Relaxed structures: Immm V3B4(110) on P63/mmc Cr2AlC(10-10)

4 cells of V3B4(110) on 3 of Cr2AlC(10-10), with [1-10] along [1-210]; the film is strained by +0.0% and −4.1% in the plane and +0.9% along its normal. The learned potential PET-MAD placed the film on the substrate, for up to three pairs of terminations. DFT then relaxed up to 6 Å on each side of the interface, with the rest of the substrate held and the rest of the film rigid, and the same atoms of each slab alone.

The interface (30 Al, 80 B, 30 C, 60 Cr and 60 V atoms), relaxed in r2SCAN+rVV10:
260
Lattice="8.4727 0 0 0 12.6033 0 0 0 38.4" pbc="T T F"
Al 0.001 9.453 7.572
Al 2.826 9.453 7.572
Al 5.65 9.453 7.572
Cr 1.414 7.415 8.463
Cr 4.238 7.415 8.463
Cr 7.062 7.415 8.463
Cr 1.412 11.487 8.465
Cr 4.237 11.487 8.465
Cr 7.061 11.487 8.465
C -0.001 0.086 8.912
C 2.824 0.086 8.912
C 5.648 0.086 8.912
C 0.002 6.215 8.909
C 2.826 6.215 8.909
C 5.65 6.215 8.909
Cr 1.413 1.02 9.861
Cr 4.237 1.02 9.861
Cr 7.062 1.02 9.861
Cr 1.414 5.283 9.862
Cr 4.238 5.283 9.862
Cr 7.063 5.283 9.862
Al 1.413 9.451 9.927
Al 4.237 9.451 9.927
Al 7.062 9.451 9.927
Al 0 3.152 10.525
Al 2.824 3.152 10.525
Al 5.648 3.152 10.525
Cr 0.001 7.343 10.649
Cr 2.825 7.343 10.649
Cr 5.649 7.343 10.649
Cr 0.004 11.563 10.651
Cr 2.828 11.563 10.651
Cr 5.652 11.563 10.651
C 1.414 0.038 11.464
C 4.238 0.038 11.464
C 7.062 0.038 11.464
C 1.413 6.263 11.466
C 4.237 6.263 11.466
C 7.061 6.263 11.466
Cr 0.001 1.098 12.287
Cr 2.825 1.098 12.287
Cr 5.649 1.098 12.287
Cr 0.002 5.206 12.286
Cr 2.826 5.206 12.286
Cr 5.65 5.206 12.286
Al 0 9.45 12.301
Al 2.824 9.45 12.301
Al 5.648 9.45 12.301
Al 1.412 3.148 13.064
Al 4.236 3.148 13.064
Al 7.061 3.148 13.064
Cr 1.413 7.364 13.086
Cr 4.238 7.364 13.086
Cr 7.062 7.364 13.086
Cr 1.415 11.543 13.084
Cr 4.239 11.543 13.084
Cr 7.063 11.543 13.084
C 0 0 13.884
C 2.824 0 13.884
C 5.648 0 13.884
C 0 6.302 13.884
C 2.824 6.302 13.884
C 5.648 6.302 13.884
Cr 1.408 1.054 14.712
Cr 4.241 1.053 14.709
Cr 7.06 1.051 14.712
Cr 1.408 5.249 14.712
Cr 4.241 5.249 14.709
Cr 7.06 5.252 14.712
Al 1.407 9.454 14.747
Al 4.243 9.454 14.747
Al 7.061 9.454 14.744
Al 2.832 3.152 15.457
Al 5.655 3.152 15.457
Al 8.458 3.152 15.459
Cr 2.824 7.406 15.476
Cr 5.652 7.4 15.496
Cr 8.471 7.4 15.499
Cr 2.824 11.501 15.476
Cr 5.652 11.507 15.497
Cr 8.471 11.507 15.499
C 1.415 6.361 16.332
C 4.235 6.361 16.328
C 7.061 6.357 16.345
C 1.415 12.546 16.333
C 4.235 12.546 16.329
C 7.062 12.55 16.346
Cr 0.005 1.031 17.116
Cr 2.826 1.023 17.104
Cr 5.645 1.039 17.102
Cr 0.004 5.275 17.116
Cr 2.826 5.282 17.104
Cr 5.645 5.266 17.103
Al 2.83 9.454 17.291
Al 5.671 9.454 17.343
Al 8.447 9.455 17.329
Al 1.4 3.153 17.746
Al 4.254 3.153 17.781
Al 7.051 3.153 17.823
Cr 4.278 7.35 17.944
Cr 4.278 11.56 17.945
Cr 7.057 7.33 17.97
Cr 1.374 7.362 17.951
Cr 1.374 11.547 17.953
Cr 7.057 11.579 17.971
C 5.642 6.381 18.924
C 2.837 6.538 18.879
C 2.837 12.373 18.881
C 5.642 12.53 18.924
C 8.466 12.509 18.949
C 8.466 6.403 18.951
Cr 1.515 1.089 19.298
Cr 4.135 1.115 19.337
Cr 1.515 5.22 19.297
Cr 4.135 5.193 19.337
Cr 7.048 1.107 19.394
Cr 7.048 5.201 19.393
Al 2.778 3.155 20.012
Al 0.028 3.155 20.135
Al 5.652 3.155 20.268
V 2.847 7.087 21.11
V 2.847 11.829 21.112
B 2.839 1.38 21.236
B 2.839 4.932 21.235
V 7.083 7.069 21.242
V 7.083 11.848 21.243
B 0.803 7.736 21.342
B 5.052 7.751 21.341
B 0.803 11.18 21.343
B 5.052 11.165 21.342
V 0.659 0.811 21.39
V 5.038 0.767 21.402
B 7.119 1.527 21.403
B 7.119 4.787 21.403
V 0.659 5.503 21.388
V 5.038 5.547 21.4
B 3.904 8.629 22.205
B 8.153 8.631 22.23
B 3.904 10.288 22.206
B 8.153 10.286 22.23
B 1.813 2.324 22.361
B 1.813 3.99 22.36
V 1.794 9.459 22.372
V 6.034 9.459 22.397
B 6.049 2.332 22.46
V 3.934 3.157 22.48
B 6.048 3.982 22.46
V 8.188 3.157 22.627
V 2.909 0.791 23.433
V 2.909 5.522 23.433
V 0.788 7.101 23.449
V 5.009 7.108 23.449
B 2.914 7.734 23.38
B 7.156 7.738 23.408
B 2.914 11.184 23.38
B 7.156 11.179 23.409
V 0.788 11.817 23.449
V 5.009 11.81 23.449
V 7.152 0.789 23.486
B 0.81 1.427 23.501
B 5.028 1.416 23.504
B 0.81 4.887 23.501
B 5.028 4.899 23.504
V 7.152 5.525 23.485
B 3.989 2.318 24.538
V 1.886 3.157 24.536
B 3.989 3.997 24.538
B 1.886 8.624 24.479
B 6.121 8.624 24.491
V 3.988 9.459 24.469
V 8.229 9.459 24.477
B 1.886 10.293 24.48
B 6.121 10.293 24.492
B 8.245 2.313 24.581
V 6.115 3.157 24.57
B 8.245 4.001 24.581
V 0.86 0.785 25.611
V 5.085 0.793 25.607
B 2.969 1.412 25.599
B 7.21 1.409 25.618
B 2.969 4.902 25.599
B 7.21 4.905 25.618
V 0.86 5.529 25.611
V 5.085 5.521 25.607
V 2.969 7.118 25.582
V 7.205 7.119 25.593
B 0.857 7.74 25.581
B 5.09 7.736 25.582
B 0.857 11.178 25.581
B 5.09 11.181 25.583
V 2.969 11.8 25.583
V 7.205 11.799 25.593
B 1.946 2.325 26.666
B 6.182 2.325 26.666
V 4.063 3.157 26.655
V 8.3 3.157 26.655
B 1.945 3.99 26.666
B 6.181 3.99 26.666
B 4.064 8.626 26.666
B 8.3 8.626 26.666
V 1.945 9.458 26.655
V 6.182 9.458 26.655
B 4.063 10.291 26.666
B 8.3 10.291 26.666
V 3.036 0.798 27.74
V 7.272 0.798 27.74
B 0.919 1.426 27.733
B 5.155 1.426 27.733
B 0.919 4.889 27.733
B 5.156 4.889 27.733
V 3.035 5.516 27.741
V 7.272 5.516 27.741
V 0.918 7.1 27.74
V 5.154 7.1 27.74
B 3.037 7.727 27.733
B 7.273 7.727 27.733
B 3.038 11.191 27.733
B 7.274 11.191 27.733
V 0.917 11.818 27.741
V 5.154 11.818 27.741
B 4.117 2.316 28.799
B 8.353 2.316 28.799
V 2.023 3.156 28.758
V 6.259 3.156 28.758
B 4.116 3.999 28.8
B 8.352 3.999 28.8
B 1.998 8.618 28.799
B 6.235 8.618 28.799
V 4.141 9.458 28.758
V 8.377 9.458 28.758
B 1.997 10.301 28.8
B 6.234 10.301 28.8
V 1.019 0.815 29.814
V 5.255 0.815 29.814
V 1.019 5.502 29.814
V 5.256 5.502 29.814
V 3.137 7.116 29.814
V 7.374 7.116 29.814
V 3.138 11.803 29.814
V 7.374 11.803 29.814
B 3.129 1.399 29.991
B 7.365 1.399 29.991
B 3.129 4.917 29.99
B 7.365 4.917 29.99
B 1.011 7.701 29.991
B 5.247 7.701 29.991
B 1.011 11.219 29.99
B 5.247 11.219 29.99
V 0.01 3.159 30.767
V 4.247 3.159 30.767
V 2.129 9.461 30.767
V 6.365 9.461 30.767
B 2.057 2.341 30.916
B 6.293 2.341 30.916
B 2.058 3.976 30.92
B 6.294 3.976 30.92
B 4.175 8.643 30.916
B 8.411 8.643 30.916
B 4.176 10.278 30.92
B 8.412 10.278 30.92

The strained slab of Immm V3B4(110) alone (80 B and 60 V atoms), relaxed in r2SCAN+rVV10:
140
Lattice="8.4727 0 0 0 12.6033 0 0 0 23.04" pbc="T T F"
B 2.878 1.381 6.715
B 7.114 1.381 6.716
B 2.877 4.937 6.716
B 7.114 4.938 6.715
B 0.759 7.683 6.715
B 4.996 7.683 6.715
B 0.759 11.239 6.716
B 4.995 11.239 6.716
V 0.696 0.784 6.783
V 4.933 0.784 6.783
V 0.697 5.534 6.784
V 4.933 5.534 6.784
V 2.815 7.086 6.783
V 7.051 7.086 6.783
V 2.815 11.836 6.784
V 7.051 11.836 6.784
B 1.81 2.333 7.643
B 6.046 2.333 7.643
B 1.81 3.985 7.642
B 6.046 3.985 7.642
B 3.928 8.635 7.643
B 8.165 8.635 7.643
B 3.928 10.287 7.642
B 8.164 10.287 7.642
V 3.927 3.159 7.816
V 8.163 3.159 7.816
V 1.809 9.461 7.816
V 6.045 9.461 7.816
B 0.808 1.442 8.839
B 5.044 1.442 8.839
B 0.808 4.876 8.839
B 5.044 4.876 8.839
B 2.926 7.744 8.839
B 7.162 7.744 8.839
B 2.926 11.178 8.839
B 7.162 11.178 8.839
V 2.906 0.793 8.854
V 7.142 0.793 8.854
V 2.906 5.525 8.854
V 7.142 5.525 8.854
V 0.787 7.095 8.854
V 5.024 7.095 8.854
V 0.787 11.827 8.854
V 5.024 11.827 8.854
B 3.998 2.326 9.9
B 8.235 2.326 9.9
V 1.875 3.159 9.892
V 6.111 3.159 9.892
B 3.998 3.992 9.9
B 8.235 3.992 9.9
B 1.88 8.628 9.9
B 6.117 8.628 9.9
V 3.993 9.461 9.892
V 8.229 9.461 9.892
B 1.88 10.294 9.9
B 6.117 10.294 9.9
V 0.854 0.802 10.981
V 5.091 0.802 10.981
B 2.976 1.427 10.98
B 7.213 1.427 10.98
B 2.976 4.891 10.981
B 7.213 4.891 10.981
V 0.854 5.516 10.982
V 5.091 5.516 10.982
V 2.973 7.104 10.981
V 7.209 7.104 10.981
B 0.858 7.728 10.98
B 5.095 7.728 10.98
B 0.858 11.193 10.981
B 5.094 11.193 10.981
V 2.973 11.818 10.982
V 7.209 11.818 10.982
B 1.95 2.326 12.046
B 6.186 2.326 12.046
V 4.067 3.159 12.036
V 8.304 3.159 12.036
B 1.949 3.991 12.046
B 6.185 3.991 12.046
B 4.068 8.628 12.046
B 8.304 8.628 12.046
V 1.949 9.46 12.036
V 6.185 9.46 12.036
B 4.067 10.293 12.046
B 8.304 10.293 12.046
V 3.04 0.8 13.121
V 7.276 0.8 13.121
B 0.923 1.428 13.113
B 5.159 1.428 13.113
B 0.923 4.891 13.114
B 5.16 4.891 13.114
V 3.039 5.519 13.122
V 7.276 5.519 13.122
V 0.921 7.102 13.121
V 5.158 7.102 13.121
B 3.041 7.729 13.113
B 7.277 7.729 13.113
B 3.042 11.193 13.114
B 7.278 11.193 13.114
V 0.921 11.82 13.122
V 5.157 11.82 13.122
V 2.027 3.159 14.138
V 6.263 3.159 14.138
V 4.145 9.46 14.138
V 8.381 9.46 14.138
B 4.12 2.318 14.18
B 8.357 2.318 14.18
B 4.12 4.002 14.18
B 8.356 4.002 14.18
B 2.002 8.62 14.18
B 6.238 8.62 14.18
B 2.001 10.303 14.18
B 6.238 10.303 14.18
V 1.023 0.817 15.194
V 5.259 0.817 15.194
V 1.023 5.504 15.194
V 5.26 5.504 15.194
V 3.141 7.118 15.194
V 7.377 7.118 15.194
V 3.141 11.806 15.194
V 7.378 11.806 15.194
B 3.133 1.401 15.372
B 7.369 1.401 15.372
B 3.133 4.919 15.37
B 7.369 4.919 15.37
B 1.015 7.703 15.372
B 5.251 7.703 15.372
B 1.015 11.221 15.37
B 5.251 11.221 15.37
V 0.014 3.161 16.148
V 4.251 3.161 16.148
V 2.133 9.463 16.148
V 6.369 9.463 16.148
B 2.06 2.344 16.297
B 6.297 2.344 16.297
B 2.062 3.978 16.3
B 6.298 3.978 16.3
B 4.179 8.645 16.297
B 8.415 8.645 16.297
B 4.18 10.28 16.3
B 8.416 10.28 16.3

The interface (30 Al, 80 B, 30 C, 60 Cr and 60 V atoms), relaxed in r2SCAN+rVV10:
260
Lattice="8.4727 0 0 0 12.6033 0 0 0 38.4" pbc="T T F"
Al 0.001 9.453 7.615
Al 2.826 9.453 7.615
Al 5.65 9.453 7.615
Cr 1.414 7.415 8.505
Cr 4.238 7.415 8.505
Cr 7.062 7.415 8.505
Cr 1.412 11.487 8.508
Cr 4.237 11.487 8.508
Cr 7.061 11.487 8.508
C -0.001 0.086 8.955
C 2.824 0.086 8.955
C 5.648 0.086 8.955
C 0.002 6.215 8.952
C 2.826 6.215 8.952
C 5.65 6.215 8.952
Cr 1.413 1.02 9.903
Cr 4.237 1.02 9.903
Cr 7.062 1.02 9.903
Cr 1.414 5.283 9.904
Cr 4.238 5.283 9.904
Cr 7.063 5.283 9.904
Al 1.413 9.451 9.969
Al 4.237 9.451 9.969
Al 7.062 9.451 9.969
Al 0 3.152 10.567
Al 2.824 3.152 10.567
Al 5.648 3.152 10.567
Cr 0.001 7.343 10.692
Cr 2.825 7.343 10.692
Cr 5.649 7.343 10.692
Cr 0.004 11.563 10.693
Cr 2.828 11.563 10.693
Cr 5.652 11.563 10.693
C 1.414 0.038 11.507
C 4.238 0.038 11.507
C 7.062 0.038 11.507
C 1.413 6.263 11.508
C 4.237 6.263 11.508
C 7.061 6.263 11.508
Cr 0.001 1.098 12.329
Cr 2.825 1.098 12.329
Cr 5.649 1.098 12.329
Cr 0.002 5.206 12.329
Cr 2.826 5.206 12.329
Cr 5.65 5.206 12.329
Al 0 9.45 12.343
Al 2.824 9.45 12.343
Al 5.648 9.45 12.343
Al 1.412 3.148 13.106
Al 4.236 3.148 13.106
Al 7.061 3.148 13.106
Cr 1.413 7.364 13.129
Cr 4.238 7.364 13.129
Cr 7.062 7.364 13.129
Cr 1.415 11.543 13.126
Cr 4.239 11.543 13.126
Cr 7.063 11.543 13.126
C 0 0 13.927
C 2.824 0 13.927
C 5.648 0 13.927
C 0 6.302 13.927
C 2.824 6.302 13.927
C 5.648 6.302 13.927
Cr 1.409 5.236 14.741
Cr 4.23 5.238 14.746
Cr 7.054 5.235 14.738
Cr 1.409 1.046 14.775
Cr 7.054 1.048 14.779
Cr 4.228 1.052 14.769
Al 1.409 9.471 14.79
Al 4.225 9.473 14.787
Al 7.048 9.473 14.8
Al 0.005 3.136 15.518
Al 2.815 3.147 15.519
Al 5.632 3.143 15.511
Cr 2.821 7.404 15.513
Cr 5.631 7.403 15.511
Cr 8.464 7.41 15.495
Cr 2.813 11.544 15.57
Cr 5.636 11.538 15.566
Cr 8.471 11.536 15.569
C 7.045 6.349 16.334
C 1.399 6.35 16.334
C 4.221 6.346 16.351
C 1.393 12.579 16.426
C 4.22 12.596 16.425
C 7.064 12.575 16.416
Cr 2.796 5.264 17.134
Cr 5.634 5.263 17.133
Cr 8.454 5.264 17.103
Cr 5.647 1.044 17.219
Cr 2.791 1.068 17.231
Cr 8.461 1.038 17.261
Al 5.599 9.483 17.331
Al 8.472 9.479 17.307
Al 2.817 9.482 17.351
Al 7.03 3.146 17.819
Al 1.419 3.14 17.901
Al 4.204 3.164 17.898
Cr 4.214 7.349 17.935
Cr 1.422 7.378 17.898
Cr 7.001 7.387 17.892
Cr 7.051 11.522 18.006
Cr 4.2 11.591 18.038
Cr 1.407 11.583 18.05
C 8.44 6.56 18.781
C 2.822 0.004 18.93
C 2.771 6.399 18.86
C 5.637 6.409 18.863
C 5.612 12.502 18.901
C 8.462 12.474 19.026
Cr 7.152 5.27 19.347
Cr 1.242 5.282 19.376
Cr 4.197 5.279 19.444
Cr 7.012 1.018 19.497
Cr 1.388 1.06 19.77
Cr 4.256 0.853 19.976
Al 8.348 2.981 20.06
Al 5.681 3.193 20.094
Al 2.846 3.145 20.261
B 6.174 12.45 21.064
B 8.406 4.658 21.239
B 8.413 6.308 21.181
V 8.378 11.672 21.176
B 2.129 12.404 21.186
B 2.104 10.755 21.253
B 6.299 10.791 21.255
B 4.215 4.54 21.389
B 4.193 6.253 21.361
V 4.143 11.565 21.386
V 2.115 5.429 21.472
V 6.234 5.423 21.456
B 1.024 0.793 22.148
B 5.21 0.782 22.202
V 7.343 1.446 22.168
B 0.987 9.902 22.17
B 5.246 9.886 22.233
V 3.112 1.421 22.329
B 7.351 3.659 22.294
B 3.132 7.161 22.31
B 7.361 7.161 22.257
V 1.015 3.042 22.397
B 3.141 3.654 22.405
V 1.009 7.73 22.425
V 3.114 9.319 22.445
V 7.356 9.335 22.384
V 5.226 2.979 22.521
V 5.244 7.744 22.464
B 8.462 10.853 23.335
B 8.447 12.53 23.287
V 8.45 5.387 23.421
B 4.239 10.827 23.424
V 2.09 11.686 23.391
V 6.334 11.695 23.378
B 4.224 12.506 23.382
B 6.354 4.547 23.453
B 2.101 4.557 23.466
V 4.221 5.382 23.475
B 2.116 6.239 23.467
B 6.365 6.234 23.456
B 7.429 0.819 24.408
V 1.064 1.426 24.424
B 3.191 0.812 24.46
V 5.307 1.426 24.463
V 3.186 3.029 24.525
V 7.436 3.033 24.491
B 1.072 3.651 24.504
B 5.323 3.659 24.538
B 1.079 7.121 24.515
B 5.323 7.107 24.526
V 3.2 7.745 24.517
V 7.439 7.748 24.493
V 5.32 9.338 24.492
V 1.07 9.352 24.469
B 3.196 9.97 24.506
B 7.437 9.98 24.468
B 6.406 10.864 25.549
V 0.04 11.697 25.531
B 2.157 12.529 25.538
B 6.411 12.531 25.53
B 0.042 4.554 25.562
B 4.281 4.555 25.58
V 2.162 5.388 25.578
V 6.404 5.389 25.577
B 0.046 6.221 25.572
B 4.286 6.219 25.583
B 2.157 10.864 25.558
V 4.281 11.694 25.55
B 1.138 0.827 26.628
B 5.374 0.827 26.628
V 3.258 1.445 26.628
V 7.494 1.445 26.628
V 1.139 3.032 26.627
V 5.375 3.032 26.627
B 3.255 3.651 26.627
B 7.492 3.651 26.627
B 3.256 7.128 26.628
B 7.492 7.128 26.628
V 1.14 7.747 26.628
V 5.376 7.747 26.628
V 3.257 9.334 26.627
V 7.493 9.334 26.627
B 1.137 9.953 26.627
B 5.373 9.953 26.627
B 2.235 4.555 27.697
B 6.471 4.555 27.697
V 0.115 5.389 27.692
V 4.351 5.389 27.692
B 2.234 6.223 27.696
B 6.47 6.223 27.696
B 0.117 10.857 27.697
B 4.353 10.857 27.697
V 2.233 11.691 27.692
V 6.469 11.691 27.692
B 0.116 12.525 27.696
B 4.352 12.525 27.696
V 1.206 1.453 28.741
V 5.442 1.453 28.741
V 3.324 3.025 28.743
V 7.56 3.025 28.743
V 3.324 7.754 28.741
V 7.56 7.754 28.741
V 1.206 9.327 28.743
V 5.442 9.327 28.743
B 3.309 0.801 28.759
B 7.546 0.801 28.759
B 1.19 3.677 28.759
B 5.426 3.677 28.759
B 1.191 7.103 28.759
B 5.428 7.103 28.759
B 3.308 9.979 28.759
B 7.545 9.979 28.759
V 2.327 5.39 29.764
V 6.563 5.39 29.764
V 0.209 11.692 29.764
V 4.445 11.692 29.764
B 0.187 4.565 29.942
B 4.423 4.565 29.942
B 0.187 6.218 29.942
B 4.423 6.218 29.942
B 2.305 10.867 29.942
B 6.541 10.867 29.942
B 2.305 12.52 29.942
B 6.541 12.52 29.942
V 3.421 1.471 30.797
V 7.657 1.471 30.797
V 1.299 3.011 30.799
V 5.536 3.011 30.799
V 1.303 7.773 30.797
V 5.539 7.773 30.797
V 3.417 9.313 30.799
V 7.654 9.313 30.799
B 1.244 0.86 30.876
B 5.48 0.86 30.876
B 3.358 3.623 30.877
B 7.594 3.623 30.877
B 3.362 7.161 30.876
B 7.598 7.161 30.876
B 1.24 9.925 30.877
B 5.476 9.925 30.877

The strained slab of Immm V3B4(110) alone (80 B and 60 V atoms), relaxed in r2SCAN+rVV10:
140
Lattice="8.4727 0 0 0 12.6033 0 0 0 23.04" pbc="T T F"
B 4.094 4.594 6.703
B 8.33 4.593 6.703
B 4.094 6.228 6.703
B 8.33 6.228 6.703
B 1.975 10.895 6.703
B 6.212 10.895 6.703
B 1.975 12.53 6.703
B 6.212 12.53 6.703
V 1.924 5.411 6.876
V 6.16 5.411 6.876
V 4.042 11.713 6.876
V 8.279 11.713 6.876
B 0.903 0.88 7.606
B 5.14 0.88 7.606
B 3.022 3.64 7.606
B 7.258 3.64 7.606
B 3.022 7.182 7.606
B 7.258 7.182 7.606
B 0.903 9.941 7.606
B 5.14 9.941 7.606
V 3.026 1.447 7.824
V 7.262 1.447 7.824
V 0.907 3.074 7.824
V 5.144 3.073 7.824
V 0.907 7.748 7.824
V 5.144 7.748 7.824
V 3.026 9.375 7.824
V 7.262 9.375 7.824
B 2.034 4.568 8.836
B 6.271 4.568 8.836
B 2.034 6.254 8.836
B 6.271 6.254 8.836
B 4.152 10.869 8.836
B 8.389 10.869 8.836
B 4.153 12.556 8.836
B 8.389 12.556 8.836
V 4.131 5.411 8.867
V 8.367 5.411 8.867
V 2.013 11.713 8.867
V 6.249 11.713 8.867
B 3.113 0.833 9.916
B 7.35 0.833 9.916
V 0.992 1.459 9.905
V 5.228 1.459 9.905
V 3.11 3.061 9.905
V 7.346 3.061 9.905
B 0.995 3.687 9.916
B 5.231 3.687 9.916
B 0.995 7.135 9.916
B 5.231 7.135 9.916
V 3.11 7.761 9.905
V 7.346 7.761 9.905
V 0.992 9.363 9.905
V 5.228 9.363 9.905
B 3.113 9.989 9.916
B 7.349 9.989 9.916
B 4.201 4.578 10.988
B 8.438 4.578 10.988
V 2.077 5.411 10.976
V 6.314 5.411 10.976
B 4.202 6.244 10.988
B 8.438 6.244 10.988
B 2.083 10.879 10.988
B 6.319 10.879 10.988
V 4.196 11.713 10.976
V 8.432 11.713 10.976
B 2.083 12.546 10.988
B 6.32 12.546 10.988
V 1.058 3.054 12.05
V 5.294 3.054 12.05
V 3.176 9.355 12.05
V 7.412 9.355 12.05
B 1.057 0.848 12.05
B 5.293 0.848 12.05
V 3.177 1.466 12.05
V 7.413 1.466 12.05
B 3.174 3.672 12.05
B 7.411 3.672 12.05
B 3.175 7.149 12.05
B 7.412 7.149 12.05
V 1.059 7.768 12.05
V 5.295 7.768 12.05
B 1.056 9.974 12.05
B 5.292 9.974 12.05
B 2.154 4.576 13.119
B 6.39 4.576 13.119
V 0.033 5.411 13.115
V 4.27 5.411 13.115
B 2.153 6.245 13.118
B 6.389 6.245 13.118
B 0.036 10.878 13.119
B 4.272 10.878 13.119
V 2.152 11.712 13.115
V 6.388 11.712 13.115
B 0.035 12.546 13.118
B 4.271 12.546 13.118
B 3.228 0.822 14.181
B 7.465 0.822 14.181
V 1.125 1.474 14.164
V 5.361 1.474 14.164
V 3.243 3.047 14.165
V 7.479 3.047 14.165
B 1.109 3.698 14.182
B 5.345 3.698 14.182
B 1.11 7.124 14.181
B 5.347 7.124 14.181
V 3.243 7.776 14.164
V 7.479 7.776 14.164
V 1.125 9.348 14.165
V 5.361 9.348 14.165
B 3.227 10 14.182
B 7.464 10 14.182
V 2.246 5.412 15.186
V 6.482 5.412 15.186
V 0.128 11.713 15.186
V 4.364 11.713 15.186
B 0.106 4.586 15.365
B 4.342 4.586 15.365
B 0.106 6.24 15.364
B 4.342 6.24 15.364
B 2.224 10.888 15.365
B 6.46 10.888 15.365
B 2.224 12.541 15.364
B 6.46 12.541 15.364
V 3.34 1.492 16.22
V 7.576 1.492 16.22
V 1.218 3.033 16.221
V 5.455 3.033 16.221
V 1.222 7.794 16.22
V 5.458 7.794 16.22
V 3.336 9.335 16.221
V 7.573 9.335 16.221
B 1.163 0.881 16.299
B 5.399 0.881 16.299
B 3.277 3.644 16.3
B 7.513 3.644 16.3
B 3.281 7.183 16.299
B 7.518 7.183 16.299
B 1.159 9.946 16.3
B 5.395 9.946 16.3
